Relaxed structures from a DFT study of interstitial H at the Σ5 (310)[001] symmetric tilt grain boundary in CsCl-type RuAl

They can include metastable forms and reference structures, such as a clean host or a free molecule. Learned potentials proposed many of the starting structures, and made any amorphous part.

A slab (Al78HRu78, net moment 4.5 μB), relaxed in r2SCAN with the first 24 atoms held:
157
Lattice="8.9491 0 0 0 9.4332 0 0 0 37.64" pbc="T T F"
Al 0.002 8.624 17.707
Al 2.985 8.624 17.707
Al 5.968 8.624 17.707
Ru 1.493 3.805 18.046
Ru 4.476 3.805 18.046
Ru 7.459 3.805 18.046
Al 0.002 1.776 18.647
Al 2.985 1.776 18.647
Al 5.968 1.776 18.647
Ru 0.002 6.536 18.913
Ru 2.985 6.536 18.913
Ru 5.968 6.536 18.913
Ru 1.493 8.679 19.827
Ru 4.476 8.679 19.827
Ru 7.459 8.679 19.827
Al 0.002 4.094 20.071
Al 2.985 4.094 20.071
Al 5.968 4.094 20.071
Ru 1.493 5.921 20.908
Ru 4.476 5.921 20.908
Ru 7.459 5.921 20.908
Al 0.002 0.979 21.171
Al 2.985 0.979 21.171
Al 5.968 0.979 21.171
H 1.496 1.868 5.791
Ru 3.045 2.758 6.479
Ru 5.97 2.77 6.505
Ru 8.895 2.758 6.479
Ru 1.496 0.942 7.465
Ru 4.501 0.966 7.487
Ru 7.439 0.967 7.487
Al 2.998 5.373 7.593
Al 5.969 5.4 7.605
Al 8.939 5.373 7.593
Ru 1.494 3.553 8.382
Ru 4.501 3.561 8.415
Ru 7.436 3.561 8.415
Al 0.001 8.414 8.422
Al 2.987 8.413 8.422
Al 5.969 8.403 8.424
Ru 1.494 6.483 9.219
Ru 4.474 6.49 9.233
Ru 7.464 6.49 9.234
Al 0.006 1.703 9.431
Al 2.983 1.703 9.431
Al 5.968 1.701 9.452
Al 0.009 4.642 10.333
Al 2.979 4.642 10.332
Al 5.969 4.649 10.349
Ru 1.495 9.281 10.3
Ru 4.479 9.279 10.316
Ru 7.459 9.278 10.315
Ru 1.494 2.733 11.22
Ru 4.472 2.732 11.226
Ru 7.464 2.732 11.226
Al 0.009 7.406 11.209
Al 2.979 7.405 11.209
Al 5.968 7.402 11.213
Al 0.006 0.84 12.192
Al 2.982 0.84 12.192
Al 5.969 0.844 12.197
Ru 1.494 5.558 12.2
Ru 4.473 5.559 12.201
Ru 7.464 5.559 12.201
Al 0.004 3.638 13.1
Al 2.983 3.639 13.1
Al 5.968 3.64 13.099
Ru 1.494 8.38 13.116
Ru 4.476 8.38 13.115
Ru 7.46 8.38 13.115
Ru 1.493 1.783 14.084
Ru 4.476 1.783 14.086
Ru 7.46 1.783 14.086
Al 0.002 6.537 14.094
Al 2.984 6.536 14.094
Al 5.968 6.535 14.092
Ru 1.493 4.602 14.955
Ru 4.476 4.602 14.954
Ru 7.459 4.602 14.954
Al 0.002 9.306 14.992
Al 2.985 9.306 14.992
Al 5.968 9.306 14.992
Al 0.002 2.809 15.983
Al 2.985 2.809 15.983
Al 5.968 2.809 15.983
Ru 1.493 7.44 16.049
Ru 4.476 7.44 16.048
Ru 7.459 7.44 16.048
Al 0.001 5.479 16.721
Al 2.985 5.479 16.721
Al 5.967 5.479 16.72
Ru 1.493 0.943 16.872
Ru 4.476 0.942 16.872
Ru 7.46 0.942 16.872
Ru 1.493 2.96 21.758
Ru 4.476 2.959 21.758
Ru 7.46 2.959 21.758
Al 0.002 7.744 21.859
Al 2.985 7.744 21.859
Al 5.968 7.744 21.859
Al 0.002 4.818 22.831
Al 2.985 4.818 22.831
Al 5.968 4.818 22.831
Ru 1.493 0.104 22.896
Ru 4.476 0.104 22.896
Ru 7.459 0.104 22.896
Ru 1.493 6.716 23.721
Ru 4.476 6.716 23.721
Ru 7.459 6.716 23.721
Al 0.002 2.025 23.753
Al 2.985 2.025 23.753
Al 5.968 2.025 23.753
Ru 1.494 3.871 24.693
Ru 4.477 3.871 24.693
Ru 7.46 3.871 24.693
Al 0.002 8.561 24.753
Al 2.985 8.561 24.753
Al 5.968 8.561 24.753
Al 0.003 5.782 25.607
Al 2.986 5.782 25.607
Al 5.969 5.782 25.607
Ru 1.494 1.042 25.653
Ru 4.477 1.042 25.653
Ru 7.46 1.042 25.653
Al 0.003 2.914 26.589
Al 2.986 2.914 26.589
Al 5.969 2.914 26.589
Ru 1.494 7.639 26.612
Ru 4.477 7.639 26.612
Ru 7.46 7.639 26.612
Al 0.004 0.091 27.541
Al 2.987 0.091 27.541
Al 5.97 0.091 27.541
Ru 1.495 4.809 27.464
Ru 4.478 4.809 27.464
Ru 7.461 4.809 27.464
Ru 1.496 2.013 28.548
Ru 4.479 2.013 28.548
Ru 7.462 2.013 28.548
Al 0.003 6.653 28.464
Al 2.986 6.653 28.464
Al 5.969 6.653 28.464
Al 0.004 3.894 29.334
Al 2.987 3.894 29.334
Al 5.97 3.894 29.334
Ru 1.496 8.554 29.495
Ru 4.479 8.554 29.495
Ru 7.462 8.554 29.495
Al 0.003 0.944 30.169
Al 2.986 0.944 30.169
Al 5.97 0.944 30.169
Ru 1.496 5.667 30.341
Ru 4.479 5.667 30.341
Ru 7.462 5.667 30.341
Al 0.003 7.44 31.14
Al 2.986 7.44 31.14
Al 5.969 7.44 31.14

A slab (Al78HRu78, net moment 2.9 μB), relaxed in r2SCAN with the first 24 atoms held:
157
Lattice="8.9491 0 0 0 9.4332 0 0 0 37.64" pbc="T T F"
Al 0.002 8.624 17.707
Al 2.985 8.624 17.707
Al 5.968 8.624 17.707
Ru 1.493 3.805 18.046
Ru 4.476 3.805 18.046
Ru 7.459 3.805 18.046
Al 0.002 1.776 18.647
Al 2.985 1.776 18.647
Al 5.968 1.776 18.647
Ru 0.002 6.536 18.913
Ru 2.985 6.536 18.913
Ru 5.968 6.536 18.913
Ru 1.493 8.679 19.827
Ru 4.476 8.679 19.827
Ru 7.459 8.679 19.827
Al 0.002 4.094 20.071
Al 2.985 4.094 20.071
Al 5.968 4.094 20.071
Ru 1.493 5.921 20.908
Ru 4.476 5.921 20.908
Ru 7.459 5.921 20.908
Al 0.002 0.979 21.171
Al 2.985 0.979 21.171
Al 5.968 0.979 21.171
H 5.95 3.253 4.984
Ru 0.014 2.741 6.483
Ru 2.979 2.741 6.483
Ru 5.967 2.742 6.519
Ru 1.496 0.954 7.473
Ru 4.484 0.962 7.486
Ru 7.456 0.962 7.484
Al 0.007 5.395 7.604
Al 2.981 5.396 7.605
Al 5.969 5.36 7.599
Ru 1.495 3.558 8.38
Ru 4.463 3.55 8.401
Ru 7.474 3.551 8.401
Al 0.001 8.407 8.432
Al 2.989 8.406 8.432
Al 5.968 8.408 8.422
Ru 1.495 6.489 9.241
Ru 4.481 6.485 9.223
Ru 7.457 6.485 9.222
Al 0.008 1.699 9.437
Al 2.98 1.699 9.438
Al 5.97 1.702 9.443
Al 0.004 4.643 10.338
Al 2.984 4.643 10.339
Al 5.969 4.641 10.337
Ru 1.494 9.274 10.316
Ru 4.479 9.276 10.317
Ru 7.46 9.276 10.316
Ru 1.494 2.733 11.222
Ru 4.475 2.732 11.221
Ru 7.462 2.732 11.221
Al 2.99 7.401 11.214
Al 5.969 7.4 11.211
Al 8.947 7.401 11.214
Al 0.003 0.843 12.195
Al 2.985 0.843 12.195
Al 5.969 0.843 12.196
Ru 1.494 5.557 12.201
Ru 4.477 5.555 12.2
Ru 7.459 5.555 12.2
Al 0.002 3.638 13.1
Al 2.985 3.638 13.1
Al 5.968 3.637 13.099
Ru 1.494 8.379 13.116
Ru 4.477 8.38 13.117
Ru 7.459 8.38 13.116
Ru 1.493 1.783 14.085
Ru 4.476 1.783 14.086
Ru 7.46 1.783 14.085
Al 0.001 6.535 14.093
Al 2.985 6.535 14.093
Al 5.968 6.535 14.093
Ru 1.493 4.602 14.955
Ru 4.476 4.601 14.955
Ru 7.459 4.601 14.955
Al 0.002 9.306 14.993
Al 2.985 9.306 14.993
Al 5.968 9.306 14.993
Al 0.002 2.809 15.983
Al 2.985 2.809 15.983
Al 5.968 2.809 15.983
Ru 1.493 7.44 16.048
Ru 4.476 7.44 16.048
Ru 7.459 7.44 16.048
Al 0.002 5.479 16.721
Al 2.985 5.479 16.721
Al 5.968 5.479 16.721
Ru 1.494 0.942 16.872
Ru 4.476 0.942 16.872
Ru 7.46 0.942 16.873
Ru 1.493 2.96 21.758
Ru 4.476 2.96 21.758
Ru 7.46 2.96 21.758
Al 0.001 7.744 21.859
Al 2.985 7.744 21.859
Al 5.968 7.744 21.859
Al 0.002 4.818 22.831
Al 2.985 4.818 22.831
Al 5.968 4.818 22.831
Ru 1.493 0.104 22.896
Ru 4.476 0.104 22.896
Ru 7.459 0.104 22.896
Ru 1.493 6.716 23.721
Ru 4.476 6.716 23.721
Ru 7.459 6.716 23.721
Al 0.002 2.025 23.753
Al 2.985 2.025 23.753
Al 5.968 2.025 23.753
Ru 1.494 3.871 24.693
Ru 4.477 3.871 24.693
Ru 7.46 3.871 24.693
Al 0.002 8.561 24.753
Al 2.985 8.561 24.753
Al 5.968 8.561 24.754
Al 0.003 5.782 25.607
Al 2.986 5.782 25.607
Al 5.969 5.782 25.607
Ru 1.494 1.042 25.653
Ru 4.477 1.042 25.653
Ru 7.46 1.042 25.653
Al 0.003 2.914 26.589
Al 2.986 2.914 26.589
Al 5.969 2.914 26.589
Ru 1.494 7.639 26.612
Ru 4.477 7.639 26.612
Ru 7.46 7.639 26.612
Al 0.004 0.091 27.541
Al 2.987 0.091 27.541
Al 5.97 0.091 27.541
Ru 1.495 4.809 27.464
Ru 4.478 4.809 27.464
Ru 7.461 4.809 27.464
Ru 1.496 2.013 28.548
Ru 4.479 2.013 28.548
Ru 7.462 2.013 28.548
Al 0.003 6.653 28.464
Al 2.986 6.653 28.464
Al 5.969 6.653 28.464
Al 0.004 3.894 29.334
Al 2.986 3.894 29.334
Al 5.97 3.894 29.334
Ru 1.496 8.554 29.495
Ru 4.479 8.554 29.495
Ru 7.462 8.554 29.495
Al 0.003 0.944 30.169
Al 2.986 0.944 30.169
Al 5.969 0.944 30.169
Ru 1.496 5.667 30.341
Ru 4.479 5.667 30.341
Ru 7.462 5.667 30.341
Al 0.003 7.441 31.14
Al 2.986 7.441 31.14
Al 5.969 7.441 31.14

A slab (Al78HRu78, net moment 4.7 μB), relaxed in r2SCAN with the first 24 atoms held:
157
Lattice="8.9491 0 0 0 9.4332 0 0 0 37.64" pbc="T T F"
Al 0.002 8.624 17.707
Al 2.985 8.624 17.707
Al 5.968 8.624 17.707
Ru 1.493 3.805 18.046
Ru 4.476 3.805 18.046
Ru 7.459 3.805 18.046
Al 0.002 1.776 18.647
Al 2.985 1.776 18.647
Al 5.968 1.776 18.647
Ru 0.002 6.536 18.913
Ru 2.985 6.536 18.913
Ru 5.968 6.536 18.913
Ru 1.493 8.679 19.827
Ru 4.476 8.679 19.827
Ru 7.459 8.679 19.827
Al 0.002 4.094 20.071
Al 2.985 4.094 20.071
Al 5.968 4.094 20.071
Ru 1.493 5.921 20.908
Ru 4.476 5.921 20.908
Ru 7.459 5.921 20.908
Al 0.002 0.979 21.171
Al 2.985 0.979 21.171
Al 5.968 0.979 21.171
Ru 0.004 2.754 6.495
Ru 2.987 2.754 6.496
Ru 5.97 2.753 6.495
Ru 1.496 0.965 7.483
Ru 4.479 0.965 7.483
Ru 7.462 0.965 7.483
Al 0.003 5.384 7.596
Al 2.986 5.383 7.597
Al 5.969 5.384 7.596
Ru 1.494 3.552 8.397
Ru 4.478 3.552 8.397
Ru 7.46 3.552 8.397
Al 0.003 8.408 8.424
Al 2.986 8.408 8.424
Al 5.969 8.408 8.424
Ru 1.495 6.485 9.228
Ru 4.478 6.485 9.228
Ru 7.461 6.485 9.228
Al 0.003 1.701 9.443
Al 2.986 1.701 9.443
Al 5.969 1.701 9.443
Al 0.002 4.644 10.338
Al 2.986 4.644 10.338
Al 5.969 4.644 10.338
Ru 1.495 9.275 10.314
Ru 4.478 9.275 10.314
Ru 7.461 9.275 10.314
Ru 1.494 2.732 11.223
Ru 4.477 2.732 11.223
Ru 7.46 2.732 11.223
Al 0.003 7.4 11.211
Al 2.986 7.4 11.211
Al 5.969 7.4 11.211
Al 0.003 0.842 12.195
Al 2.986 0.842 12.195
Al 5.969 0.842 12.195
Ru 1.494 5.556 12.2
Ru 4.477 5.556 12.201
Ru 7.46 5.556 12.201
Al 0.002 3.637 13.101
Al 2.985 3.637 13.101
Al 5.968 3.637 13.101
Ru 1.494 8.379 13.116
Ru 4.477 8.379 13.116
Ru 7.46 8.379 13.116
Ru 1.493 1.782 14.085
Ru 4.476 1.782 14.085
Ru 7.46 1.782 14.085
Al 0.002 6.535 14.093
Al 2.985 6.535 14.093
Al 5.968 6.535 14.093
Ru 1.493 4.601 14.955
Ru 4.476 4.601 14.955
Ru 7.459 4.601 14.955
Al 0.002 9.305 14.993
Al 2.985 9.305 14.993
Al 5.968 9.305 14.993
Al 0.002 2.809 15.983
Al 2.985 2.809 15.983
Al 5.968 2.809 15.983
Ru 1.493 7.439 16.048
Ru 4.476 7.44 16.048
Ru 7.459 7.44 16.048
Al 0.002 5.479 16.721
Al 2.985 5.479 16.721
Al 5.968 5.479 16.721
Ru 1.494 0.942 16.872
Ru 4.476 0.942 16.872
Ru 7.46 0.942 16.872
Ru 1.494 2.96 21.758
Ru 4.476 2.96 21.758
Ru 7.46 2.96 21.758
Al 0.001 7.742 21.861
Al 2.985 7.742 21.861
Al 5.968 7.743 21.86
Al 0 4.819 22.832
Al 2.986 4.819 22.832
Al 5.968 4.819 22.83
Ru 1.493 0.103 22.895
Ru 4.476 0.104 22.896
Ru 7.46 0.104 22.896
Ru 1.492 6.714 23.724
Ru 4.479 6.714 23.724
Ru 7.456 6.714 23.725
Al 0.001 2.028 23.751
Al 2.986 2.027 23.751
Al 5.968 2.025 23.752
Ru 1.494 3.874 24.692
Ru 4.479 3.873 24.694
Ru 7.457 3.872 24.694
Al 0 8.56 24.753
Al 2.987 8.56 24.753
Al 5.969 8.565 24.751
Ru 1.494 1.042 25.64
Al 2.991 5.778 25.612
Al 5.968 5.77 25.624
Al 8.946 5.777 25.612
Ru 4.479 1.046 25.652
Ru 7.459 1.047 25.653
Al 2.991 2.922 26.581
Al 5.968 2.924 26.597
Al 8.947 2.922 26.581
Ru 1.494 7.633 26.605
Ru 4.483 7.639 26.608
Ru 7.455 7.639 26.609
Al 2.998 0.079 27.531
Al 5.971 0.105 27.541
Al 8.94 0.08 27.532
Ru 1.495 4.808 27.475
Ru 4.468 4.81 27.491
Ru 7.47 4.809 27.491
Ru 1.495 1.979 28.477
Al 0.004 6.671 28.464
Al 2.986 6.672 28.463
Al 5.969 6.657 28.465
Ru 4.469 2.025 28.554
Ru 7.47 2.029 28.558
Al 0.057 3.875 29.387
Al 2.936 3.873 29.386
Al 5.966 3.892 29.357
Ru 1.495 8.571 29.494
Ru 4.482 8.564 29.491
Ru 7.458 8.564 29.492
Al 0.015 0.958 30.156
Al 2.975 0.959 30.156
Al 5.969 0.955 30.168
Ru 1.497 5.67 30.345
Ru 4.475 5.675 30.338
Ru 7.462 5.673 30.335
H 1.487 4.179 31.05
Al 5.97 7.447 31.13
Al 0.001 7.455 31.133
Al 2.988 7.458 31.134

A slab (Al78HRu78, net moment 3.8 μB), relaxed in r2SCAN with the first 24 atoms held:
157
Lattice="8.9491 0 0 0 9.4332 0 0 0 37.64" pbc="T T F"
Al 0.002 8.624 17.707
Al 2.985 8.624 17.707
Al 5.968 8.624 17.707
Ru 1.493 3.805 18.046
Ru 4.476 3.805 18.046
Ru 7.459 3.805 18.046
Al 0.002 1.776 18.647
Al 2.985 1.776 18.647
Al 5.968 1.776 18.647
Ru 0.002 6.536 18.913
Ru 2.985 6.536 18.913
Ru 5.968 6.536 18.913
Ru 1.493 8.679 19.827
Ru 4.476 8.679 19.827
Ru 7.459 8.679 19.827
Al 0.002 4.094 20.071
Al 2.985 4.094 20.071
Al 5.968 4.094 20.071
Ru 1.493 5.921 20.908
Ru 4.476 5.921 20.908
Ru 7.459 5.921 20.908
Al 0.002 0.979 21.171
Al 2.985 0.979 21.171
Al 5.968 0.979 21.171
H 0.002 1.039 6.3
Ru 0.004 2.838 6.48
Ru 2.986 2.763 6.496
Ru 5.97 2.764 6.496
Ru 1.509 0.942 7.472
Ru 7.447 0.942 7.472
Ru 4.478 0.985 7.492
Al 0.002 5.402 7.58
Al 2.984 5.379 7.599
Al 5.97 5.378 7.599
Ru 1.488 3.554 8.398
Ru 4.476 3.552 8.404
Ru 7.466 3.554 8.398
Al 0.003 8.398 8.437
Al 2.985 8.41 8.421
Al 5.969 8.41 8.421
Ru 1.497 6.482 9.233
Ru 4.477 6.49 9.224
Ru 7.458 6.481 9.233
Al 0.003 1.692 9.425
Al 2.986 1.707 9.446
Al 5.968 1.707 9.446
Al 0.002 4.646 10.336
Al 2.989 4.642 10.339
Al 5.965 4.642 10.338
Ru 1.497 9.279 10.311
Ru 4.477 9.277 10.315
Ru 7.458 9.279 10.311
Ru 1.49 2.732 11.22
Ru 4.477 2.732 11.228
Ru 7.464 2.732 11.22
Al 0.002 7.403 11.212
Al 2.986 7.403 11.211
Al 5.968 7.403 11.211
Al 0.002 0.84 12.192
Al 2.985 0.843 12.195
Al 5.969 0.843 12.195
Ru 1.494 5.556 12.2
Ru 4.477 5.558 12.201
Ru 7.459 5.556 12.2
Al 0.002 3.638 13.1
Al 2.983 3.637 13.099
Al 5.969 3.637 13.1
Ru 1.494 8.38 13.116
Ru 4.477 8.38 13.116
Ru 7.459 8.38 13.115
Ru 1.493 1.782 14.085
Ru 4.476 1.783 14.086
Ru 7.46 1.782 14.085
Al 0.002 6.535 14.092
Al 2.984 6.536 14.093
Al 5.968 6.536 14.093
Ru 1.493 4.602 14.955
Ru 4.476 4.601 14.954
Ru 7.459 4.602 14.955
Al 0.002 9.305 14.992
Al 2.985 9.306 14.993
Al 5.968 9.306 14.993
Al 0.002 2.809 15.983
Al 2.985 2.809 15.983
Al 5.968 2.809 15.983
Ru 1.493 7.44 16.048
Ru 4.476 7.44 16.049
Ru 7.459 7.44 16.048
Al 0.002 5.479 16.721
Al 2.985 5.479 16.721
Al 5.967 5.479 16.721
Ru 1.493 0.942 16.872
Ru 4.476 0.942 16.873
Ru 7.46 0.942 16.872
Ru 1.493 2.96 21.758
Ru 4.476 2.96 21.758
Ru 7.459 2.96 21.758
Al 0.002 7.744 21.859
Al 2.985 7.744 21.859
Al 5.968 7.744 21.859
Al 0.002 4.818 22.831
Al 2.985 4.818 22.831
Al 5.968 4.818 22.831
Ru 1.493 0.104 22.896
Ru 4.476 0.104 22.896
Ru 7.459 0.104 22.896
Ru 1.493 6.716 23.721
Ru 4.476 6.716 23.721
Ru 7.459 6.716 23.721
Al 0.002 2.025 23.753
Al 2.985 2.025 23.753
Al 5.968 2.025 23.753
Ru 1.494 3.871 24.693
Ru 4.477 3.871 24.693
Ru 7.46 3.871 24.693
Al 0.002 8.561 24.753
Al 2.985 8.561 24.754
Al 5.968 8.561 24.754
Al 0.003 5.782 25.607
Al 2.986 5.782 25.607
Al 5.969 5.782 25.607
Ru 1.494 1.042 25.653
Ru 4.477 1.042 25.653
Ru 7.46 1.042 25.653
Al 0.003 2.914 26.589
Al 2.986 2.914 26.589
Al 5.969 2.914 26.589
Ru 1.494 7.639 26.612
Ru 4.477 7.639 26.612
Ru 7.46 7.639 26.612
Al 0.004 0.091 27.541
Al 2.987 0.091 27.541
Al 5.97 0.091 27.541
Ru 1.495 4.809 27.464
Ru 4.478 4.809 27.464
Ru 7.461 4.809 27.464
Ru 1.496 2.013 28.548
Ru 4.479 2.013 28.548
Ru 7.462 2.013 28.548
Al 0.003 6.653 28.464
Al 2.986 6.653 28.464
Al 5.969 6.653 28.464
Al 0.004 3.894 29.334
Al 2.986 3.894 29.334
Al 5.97 3.894 29.334
Ru 1.496 8.554 29.495
Ru 4.479 8.554 29.495
Ru 7.462 8.554 29.495
Al 0.003 0.944 30.169
Al 2.986 0.944 30.169
Al 5.969 0.944 30.169
Ru 1.496 5.667 30.341
Ru 4.479 5.667 30.341
Ru 7.462 5.667 30.341
Al 0.003 7.44 31.14
Al 2.986 7.441 31.14
Al 5.969 7.44 31.14

A slab (Al78HRu78, net moment 1.6 μB), relaxed in r2SCAN with the first 24 atoms held:
157
Lattice="8.9491 0 0 0 9.4332 0 0 0 37.64" pbc="T T F"
Al 0.002 8.624 17.707
Al 2.985 8.624 17.707
Al 5.968 8.624 17.707
Ru 1.493 3.805 18.046
Ru 4.476 3.805 18.046
Ru 7.459 3.805 18.046
Al 0.002 1.776 18.647
Al 2.985 1.776 18.647
Al 5.968 1.776 18.647
Ru 0.002 6.536 18.913
Ru 2.985 6.536 18.913
Ru 5.968 6.536 18.913
Ru 1.493 8.679 19.827
Ru 4.476 8.679 19.827
Ru 7.459 8.679 19.827
Al 0.002 4.094 20.071
Al 2.985 4.094 20.071
Al 5.968 4.094 20.071
Ru 1.493 5.921 20.908
Ru 4.476 5.921 20.908
Ru 7.459 5.921 20.908
Al 0.002 0.979 21.171
Al 2.985 0.979 21.171
Al 5.968 0.979 21.171
Ru 0.004 2.744 6.478
Ru 3.014 2.725 6.491
Ru 5.941 2.724 6.492
Ru 1.49 0.95 7.491
Ru 4.478 0.94 7.482
Ru 7.467 0.95 7.491
Al 0.003 5.387 7.608
Al 2.978 5.394 7.607
Al 5.976 5.394 7.608
Ru 1.495 3.553 8.384
Ru 4.477 3.559 8.379
Ru 7.46 3.553 8.384
Al 0.003 8.406 8.428
Al 2.979 8.402 8.437
Al 5.976 8.402 8.437
Ru 1.492 6.487 9.236
Ru 4.478 6.485 9.233
Ru 7.463 6.487 9.236
Al 0.003 1.702 9.437
Al 2.983 1.7 9.435
Al 5.971 1.7 9.435
Al 0.002 4.638 10.334
Al 2.983 4.64 10.336
Al 5.971 4.64 10.336
Ru 1.493 9.276 10.32
Ru 4.478 9.276 10.316
Ru 7.462 9.276 10.321
Ru 1.494 2.732 11.219
Ru 4.477 2.732 11.215
Ru 7.46 2.732 11.219
Al 0.002 7.401 11.218
Al 2.985 7.401 11.216
Al 5.969 7.401 11.216
Al 0.002 0.844 12.197
Al 2.986 0.844 12.194
Al 5.967 0.843 12.194
Ru 1.493 5.554 12.2
Ru 4.477 5.555 12.199
Ru 7.46 5.554 12.2
Al 0.002 3.636 13.098
Al 2.986 3.636 13.097
Al 5.967 3.636 13.097
Ru 1.494 8.38 13.118
Ru 4.476 8.38 13.117
Ru 7.459 8.38 13.118
Ru 1.494 1.783 14.085
Ru 4.476 1.783 14.085
Ru 7.459 1.783 14.085
Al 0.002 6.535 14.093
Al 2.985 6.534 14.092
Al 5.968 6.534 14.092
Ru 1.493 4.601 14.954
Ru 4.476 4.601 14.954
Ru 7.459 4.601 14.954
Al 0.002 9.306 14.994
Al 2.986 9.306 14.994
Al 5.968 9.306 14.994
Al 0.002 2.809 15.983
Al 2.985 2.809 15.983
Al 5.968 2.809 15.983
Ru 1.493 7.439 16.049
Ru 4.476 7.439 16.049
Ru 7.459 7.439 16.049
Al 0.002 5.479 16.72
Al 2.984 5.479 16.72
Al 5.968 5.479 16.72
Ru 1.494 0.942 16.872
Ru 4.476 0.942 16.873
Ru 7.46 0.942 16.872
Ru 1.493 2.96 21.759
Ru 4.476 2.96 21.758
Ru 7.459 2.96 21.758
Al 0.002 7.743 21.859
Al 2.984 7.743 21.86
Al 5.968 7.743 21.86
Al 0.002 4.819 22.832
Al 2.985 4.819 22.832
Al 5.968 4.819 22.832
Ru 1.493 0.103 22.895
Ru 4.476 0.103 22.896
Ru 7.459 0.103 22.895
Ru 1.493 6.715 23.723
Ru 4.476 6.715 23.723
Ru 7.459 6.715 23.723
Al 0.002 2.027 23.751
Al 2.985 2.027 23.751
Al 5.968 2.027 23.751
Ru 1.494 3.873 24.694
Ru 4.477 3.873 24.694
Ru 7.459 3.873 24.694
Al 0.002 8.562 24.753
Al 2.984 8.561 24.754
Al 5.969 8.561 24.753
Ru 1.495 1.044 25.646
Ru 4.478 1.044 25.648
Ru 7.46 1.044 25.646
Al 0.003 5.777 25.614
Al 2.986 5.778 25.613
Al 5.969 5.778 25.613
Al 0.003 2.917 26.585
Al 2.987 2.92 26.589
Al 5.968 2.92 26.589
Ru 1.492 7.638 26.612
Ru 4.477 7.638 26.608
Ru 7.463 7.638 26.612
Al 0.003 0.092 27.533
Al 2.989 0.092 27.532
Al 5.968 0.092 27.533
Ru 1.495 4.809 27.48
Ru 4.478 4.811 27.48
Ru 7.461 4.81 27.48
Ru 1.498 2.005 28.53
Ru 4.479 2.015 28.539
Ru 7.459 2.006 28.533
Al 0.004 6.653 28.48
Al 2.978 6.661 28.46
Al 5.977 6.661 28.46
Al 0.005 3.871 29.327
Al 2.979 3.889 29.366
Al 5.976 3.89 29.365
Ru 1.5 8.563 29.49
Ru 4.478 8.565 29.486
Ru 7.457 8.564 29.49
Al 0.004 0.954 30.158
Al 2.987 0.955 30.163
Al 5.967 0.955 30.164
Ru 4.478 5.693 30.319
Ru 1.49 5.666 30.392
Ru 7.468 5.666 30.389
H 0.005 4.826 31.037
Al 0.003 7.495 31.128
Al 2.994 7.462 31.141
Al 5.962 7.46 31.14
